Relaxed structures: P-3m1 MgBe2N2(0001) on Fd-3m ZnGa2O4(111)

8 cells of MgBe2N2(0001) on 2 of ZnGa2O4(111), with [11-20] along [1-10]; the film is strained by +0.2% and +0.2% in the plane and +0.1% along its normal. The learned potential PET-MAD placed the film on the substrate, for up to three pairs of terminations. DFT then relaxed up to 6 Å on each side of the interface, with the rest of the substrate held and the rest of the film rigid, and the same atoms of each slab alone.

The interface (64 Be, 32 Ga, 32 Mg, 64 N, 64 O and 16 Zn atoms), relaxed in r2SCAN+rVV10:
272
Lattice="-2.9424 5.0964 0 -8.8272 -5.0964 0 0 0 51.84" pbc="T T F"
Ga -5.886 3.393 6.708
Zn -5.973 -3.449 7.408
Zn -2.861 1.744 7.442
O -2.982 -0.127 7.552
O -7.248 2.604 7.569
O -4.54 2.577 7.56
O -7.443 -2.467 7.727
O -8.798 -0.116 7.728
O -10.18 -2.481 7.77
O -5.845 0.022 7.876
O -0.044 -0.025 7.86
Ga -8.789 -3.37 8.719
Ga -7.383 -0.867 8.7
Ga -10.254 -0.83 8.717
Ga -4.491 -0.826 8.904
Ga -5.906 1.618 8.904
Ga -4.317 4.302 8.932
O -2.935 -1.694 9.751
O -8.808 -1.688 9.857
O -7.503 -4.332 9.996
O -5.855 -1.556 10.033
O -7.217 0.804 10.035
O -4.504 0.796 10.011
O -1.366 0.766 10.036
O -2.961 3.531 10.037
Zn -5.932 -3.425 10.662
Zn -2.898 1.725 10.698
Ga -8.792 -5.076 11.239
Ga -5.921 -0.02 11.265
Zn -8.835 -1.703 11.786
Zn -2.934 -1.694 11.844
O -8.827 -3.553 12.515
O -10.433 -0.772 12.515
O -7.222 -0.772 12.515
O -4.548 -0.772 12.515
O -1.337 -0.772 12.515
O -5.885 1.544 12.515
O -5.885 -3.398 12.624
O -2.942 1.699 12.624
Ga -7.356 -4.247 13.661
Ga -5.885 -1.699 13.661
Ga -7.356 0.849 13.661
Ga -4.414 0.849 13.661
Ga -1.471 0.849 13.661
Ga -2.942 3.398 13.661
O -5.885 0 14.698
O 0 0 14.698
O -7.222 -2.626 14.808
O -4.548 -2.626 14.808
O -8.827 0.155 14.808
O -2.942 0.155 14.808
O -4.279 2.471 14.808
O -1.606 2.471 14.808
Zn -8.827 -1.699 15.463
Zn -2.942 -1.699 15.463
Ga -5.885 -3.398 16.064
Ga -2.942 1.699 16.064
Zn -5.885 0 16.664
Zn 0 0 16.664
O -7.222 -4.169 17.32
O -5.885 -1.854 17.32
O -7.49 0.927 17.32
O -4.279 0.927 17.32
O -1.605 0.927 17.32
O -2.942 3.243 17.32
O -8.827 -1.699 17.429
O -2.942 -1.699 17.429
Ga -7.356 -2.548 18.466
Ga -4.414 -2.548 18.466
Ga -8.827 0 18.466
Ga -2.942 0 18.466
Ga -4.414 2.548 18.466
Ga -1.471 2.548 18.466
O -5.885 -3.398 19.503
O -2.942 1.699 19.503
O -8.827 -3.243 19.612
O -10.164 -0.927 19.612
O -7.49 -0.927 19.612
O -4.279 -0.927 19.612
O -1.605 -0.927 19.612
O -5.885 1.854 19.612
Zn -5.889 -0.002 20.191
Zn -8.823 -5.094 20.322
Ga -2.907 -1.678 20.836
Ga -8.869 -1.723 20.872
Zn -5.918 -3.416 21.443
Zn -2.919 1.713 21.456
O -7.525 -2.502 22.124
O -4.277 -2.468 22.055
O -8.872 -0.168 22.124
O -2.907 -0.153 22.124
O -5.895 -0.005 22.139
O -4.529 2.657 22.124
O -10.168 -2.472 22.189
O -8.825 -5.094 22.309
Ga -7.385 -0.866 23.148
Ga -4.397 -0.863 23.138
Ga -5.889 1.722 23.138
Ga -8.833 -3.411 23.378
Ga -10.314 -0.847 23.378
Ga -1.456 -0.84 23.381
O -5.881 -1.547 24.235
O -7.223 0.779 24.234
O -4.585 0.751 24.233
O -8.809 -1.687 24.381
O -2.959 -1.707 24.352
O -7.443 -4.296 24.46
O -1.353 0.778 24.462
O -2.946 3.537 24.462
Zn -2.998 1.668 24.675
Zn -5.824 -3.362 24.848
Ga -5.904 -0.01 25.401
Be -7.683 -4.434 26.081
Be -8.922 -1.752 26.055
Be -2.863 -1.652 26.072
Be -1.332 0.767 26.183
Be -2.945 3.561 26.183
Be -4.301 0.916 26.598
Be -5.797 -1.734 26.691
Be -7.344 0.945 26.691
N -8.817 -3.396 26.778
N -10.293 -0.839 26.778
N -7.22 -0.769 26.813
N -4.416 -0.783 26.788
N -1.46 -0.842 26.807
N -5.83 1.666 26.788
N -2.921 1.712 26.77
N -5.757 -3.322 26.915
Mg -10.273 -2.532 28.088
Mg -8.801 -5.08 28.188
Mg -7.415 -2.597 28.158
Mg -8.9 -0.025 28.158
Mg -2.814 0.012 28.19
Mg -4.34 2.656 28.191
Mg -4.302 -2.482 28.326
Mg -5.828 0.034 28.367
N -7.318 -4.223 29.62
N -8.785 -1.673 29.607
N -5.832 -1.67 29.633
N -2.887 -1.665 29.631
N -7.305 0.883 29.633
N -4.359 0.883 29.631
N -1.429 0.876 29.625
N -2.9 3.423 29.625
Be -8.798 -3.371 30.085
Be -5.851 -3.377 30.085
Be -10.262 -0.835 30.085
Be -7.331 -0.833 30.09
Be -4.35 -0.807 30.125
Be -1.412 -0.814 30.108
Be -5.818 1.735 30.125
Be -2.886 1.733 30.086
Be -7.308 -4.218 31.395
Be -8.78 -1.67 31.395
Be -5.837 -1.67 31.395
Be -2.895 -1.67 31.395
Be -7.308 0.878 31.395
Be -4.366 0.878 31.395
Be -1.424 0.878 31.395
Be -2.895 3.426 31.395
N -8.781 -3.369 31.875
N -5.839 -3.369 31.875
N -10.252 -0.82 31.875
N -7.31 -0.82 31.875
N -4.368 -0.82 31.875
N -1.425 -0.82 31.875
N -5.839 1.728 31.875
N -2.896 1.728 31.875
Mg -8.78 -5.068 33.274
Mg -10.251 -2.519 33.274
Mg -7.308 -2.519 33.274
Mg -4.366 -2.519 33.274
Mg -8.78 0.029 33.274
Mg -5.837 0.029 33.274
Mg -2.895 0.029 33.274
Mg -4.366 2.577 33.274
N -7.306 -4.218 34.672
N -8.778 -1.669 34.672
N -5.835 -1.669 34.672
N -2.893 -1.669 34.672
N -7.306 0.879 34.672
N -4.364 0.879 34.672
N -1.422 0.879 34.672
N -2.893 3.427 34.672
Be -8.779 -3.368 35.151
Be -5.837 -3.368 35.151
Be -10.25 -0.82 35.151
Be -7.308 -0.82 35.151
Be -4.366 -0.82 35.151
Be -1.423 -0.82 35.151
Be -5.837 1.728 35.151
Be -2.894 1.728 35.151
Be -7.308 -4.218 36.453
Be -8.78 -1.67 36.453
Be -5.837 -1.67 36.453
Be -2.895 -1.67 36.453
Be -7.308 0.878 36.453
Be -4.366 0.878 36.453
Be -1.424 0.878 36.453
Be -2.895 3.426 36.453
N -8.781 -3.369 36.932
N -5.839 -3.369 36.932
N -10.252 -0.82 36.932
N -7.31 -0.82 36.932
N -4.368 -0.82 36.932
N -1.425 -0.82 36.932
N -5.839 1.728 36.932
N -2.896 1.728 36.932
Mg -8.78 -5.068 38.331
Mg -10.251 -2.519 38.331
Mg -7.308 -2.519 38.331
Mg -4.366 -2.519 38.331
Mg -8.78 0.029 38.331
Mg -5.837 0.029 38.331
Mg -2.895 0.029 38.331
Mg -4.366 2.577 38.331
N -7.306 -4.218 39.729
N -8.778 -1.669 39.729
N -5.835 -1.669 39.729
N -2.893 -1.669 39.729
N -7.306 0.879 39.729
N -4.364 0.879 39.729
N -1.422 0.879 39.729
N -2.893 3.427 39.729
Be -8.779 -3.368 40.208
Be -5.837 -3.368 40.208
Be -10.25 -0.82 40.208
Be -7.308 -0.82 40.208
Be -4.366 -0.82 40.208
Be -1.423 -0.82 40.208
Be -5.837 1.728 40.208
Be -2.894 1.728 40.208
Be -7.304 -4.217 41.498
Be -8.775 -1.669 41.498
Be -5.833 -1.669 41.498
Be -2.89 -1.669 41.498
Be -7.304 0.88 41.498
Be -4.362 0.88 41.498
Be -1.419 0.88 41.498
Be -2.89 3.428 41.498
N -8.775 -3.367 41.971
N -5.833 -3.367 41.971
N -10.246 -0.819 41.971
N -7.304 -0.819 41.971
N -4.362 -0.819 41.971
N -1.419 -0.819 41.971
N -5.833 1.729 41.971
N -2.89 1.729 41.971
Mg -10.243 -2.518 43.371
Mg -7.301 -2.518 43.371
Mg -11.714 0.03 43.371
Mg -8.772 0.03 43.371
Mg -5.83 0.03 43.371
Mg -2.887 0.03 43.371
Mg -7.301 2.578 43.371
Mg -4.358 2.578 43.371
N -8.772 -1.669 44.819
N -5.83 -1.669 44.819
N -10.243 0.879 44.819
N -7.301 0.879 44.819
N -4.358 0.879 44.819
N -1.416 0.879 44.819
N -5.83 3.427 44.819
N -2.887 3.427 44.819
Be -8.773 -3.368 45.165
Be -10.244 -0.82 45.165
Be -7.302 -0.82 45.165
Be -4.359 -0.82 45.165
Be -8.773 1.728 45.165
Be -5.83 1.728 45.165
Be -2.888 1.728 45.165
Be -4.359 4.276 45.165

The strained slab of P-3m1 MgBe2N2(0001) alone (64 Be, 32 Mg and 64 N atoms), relaxed in r2SCAN+rVV10:
160
Lattice="-2.9424 5.0964 0 -8.8272 -5.0964 0 0 0 32" pbc="T T F"
Be -7.305 -4.215 6.626
Be -8.776 -1.667 6.626
Be -5.834 -1.667 6.626
Be -2.892 -1.667 6.626
Be -7.305 0.881 6.626
Be -4.363 0.881 6.626
Be -1.42 0.881 6.626
Be -2.892 3.43 6.626
N -8.776 -3.366 6.97
N -5.834 -3.366 6.97
N -10.248 -0.817 6.97
N -7.305 -0.817 6.97
N -4.363 -0.817 6.97
N -1.42 -0.817 6.97
N -5.834 1.731 6.97
N -2.892 1.731 6.97
Mg -8.776 -5.064 8.42
Mg -10.247 -2.516 8.42
Mg -7.305 -2.516 8.42
Mg -4.363 -2.516 8.42
Mg -8.776 0.032 8.42
Mg -5.834 0.032 8.42
Mg -2.891 0.032 8.42
Mg -4.363 2.58 8.42
N -7.305 -4.215 9.822
N -8.776 -1.667 9.822
N -5.834 -1.667 9.822
N -2.891 -1.667 9.822
N -7.305 0.881 9.822
N -4.363 0.881 9.822
N -1.42 0.881 9.822
N -2.891 3.43 9.822
Be -8.776 -3.365 10.3
Be -5.834 -3.365 10.3
Be -10.247 -0.817 10.3
Be -7.305 -0.817 10.3
Be -4.362 -0.817 10.3
Be -1.42 -0.817 10.3
Be -5.834 1.731 10.3
Be -2.891 1.731 10.3
Be -7.304 -4.215 11.593
Be -8.776 -1.667 11.593
Be -5.833 -1.667 11.593
Be -2.891 -1.667 11.593
Be -7.304 0.881 11.593
Be -4.362 0.881 11.593
Be -1.419 0.881 11.593
Be -2.891 3.429 11.593
N -8.777 -3.365 12.072
N -5.835 -3.365 12.072
N -10.248 -0.817 12.072
N -7.306 -0.817 12.072
N -4.363 -0.817 12.072
N -1.421 -0.817 12.072
N -5.835 1.731 12.072
N -2.892 1.731 12.072
Mg -8.776 -5.064 13.471
Mg -10.247 -2.516 13.471
Mg -7.304 -2.516 13.471
Mg -4.362 -2.516 13.471
Mg -8.776 0.032 13.471
Mg -5.833 0.032 13.471
Mg -2.891 0.032 13.471
Mg -4.362 2.581 13.471
N -7.302 -4.214 14.869
N -8.774 -1.666 14.869
N -5.831 -1.666 14.869
N -2.889 -1.666 14.869
N -7.302 0.882 14.869
N -4.36 0.882 14.869
N -1.417 0.882 14.869
N -2.889 3.43 14.869
Be -8.775 -3.365 15.348
Be -5.833 -3.365 15.348
Be -10.246 -0.816 15.348
Be -7.304 -0.816 15.348
Be -4.362 -0.816 15.348
Be -1.419 -0.816 15.348
Be -5.833 1.732 15.348
Be -2.89 1.732 15.348
Be -7.304 -4.215 16.65
Be -8.776 -1.667 16.65
Be -5.833 -1.667 16.65
Be -2.891 -1.667 16.65
Be -7.304 0.881 16.65
Be -4.362 0.881 16.65
Be -1.419 0.881 16.65
Be -2.891 3.429 16.65
N -8.777 -3.365 17.129
N -5.835 -3.365 17.129
N -10.248 -0.817 17.129
N -7.306 -0.817 17.129
N -4.363 -0.817 17.129
N -1.421 -0.817 17.129
N -5.835 1.731 17.129
N -2.892 1.731 17.129
Mg -8.776 -5.064 18.528
Mg -10.247 -2.516 18.528
Mg -7.304 -2.516 18.528
Mg -4.362 -2.516 18.528
Mg -8.776 0.032 18.528
Mg -5.833 0.032 18.528
Mg -2.891 0.032 18.528
Mg -4.362 2.581 18.528
N -7.302 -4.214 19.927
N -8.774 -1.666 19.927
N -5.831 -1.666 19.927
N -2.889 -1.666 19.927
N -7.302 0.882 19.927
N -4.36 0.882 19.927
N -1.417 0.882 19.927
N -2.889 3.43 19.927
Be -8.775 -3.365 20.405
Be -5.833 -3.365 20.405
Be -10.246 -0.816 20.405
Be -7.304 -0.816 20.405
Be -4.362 -0.816 20.405
Be -1.419 -0.816 20.405
Be -5.833 1.732 20.405
Be -2.89 1.732 20.405
Be -7.3 -4.213 21.695
Be -8.771 -1.665 21.695
Be -5.829 -1.665 21.695
Be -2.886 -1.665 21.695
Be -7.3 0.883 21.695
Be -4.357 0.883 21.695
Be -1.415 0.883 21.695
Be -2.886 3.431 21.695
N -8.771 -3.364 22.168
N -5.829 -3.364 22.168
N -10.242 -0.816 22.168
N -7.3 -0.816 22.168
N -4.357 -0.816 22.168
N -1.415 -0.816 22.168
N -5.829 1.732 22.168
N -2.886 1.732 22.168
Mg -8.768 -5.063 23.569
Mg -10.239 -2.515 23.569
Mg -7.297 -2.515 23.569
Mg -4.354 -2.515 23.569
Mg -8.768 0.034 23.569
Mg -5.826 0.034 23.569
Mg -2.883 0.034 23.569
Mg -4.354 2.582 23.569
N -8.768 -1.666 25.016
N -5.825 -1.666 25.016
N -10.239 0.882 25.016
N -7.297 0.882 25.016
N -4.354 0.882 25.016
N -1.412 0.882 25.016
N -5.825 3.43 25.016
N -2.883 3.431 25.016
Be -8.769 -3.365 25.362
Be -10.24 -0.817 25.362
Be -7.297 -0.817 25.362
Be -4.355 -0.817 25.362
Be -8.769 1.732 25.362
Be -5.826 1.732 25.362
Be -2.884 1.732 25.362
Be -4.355 4.28 25.362
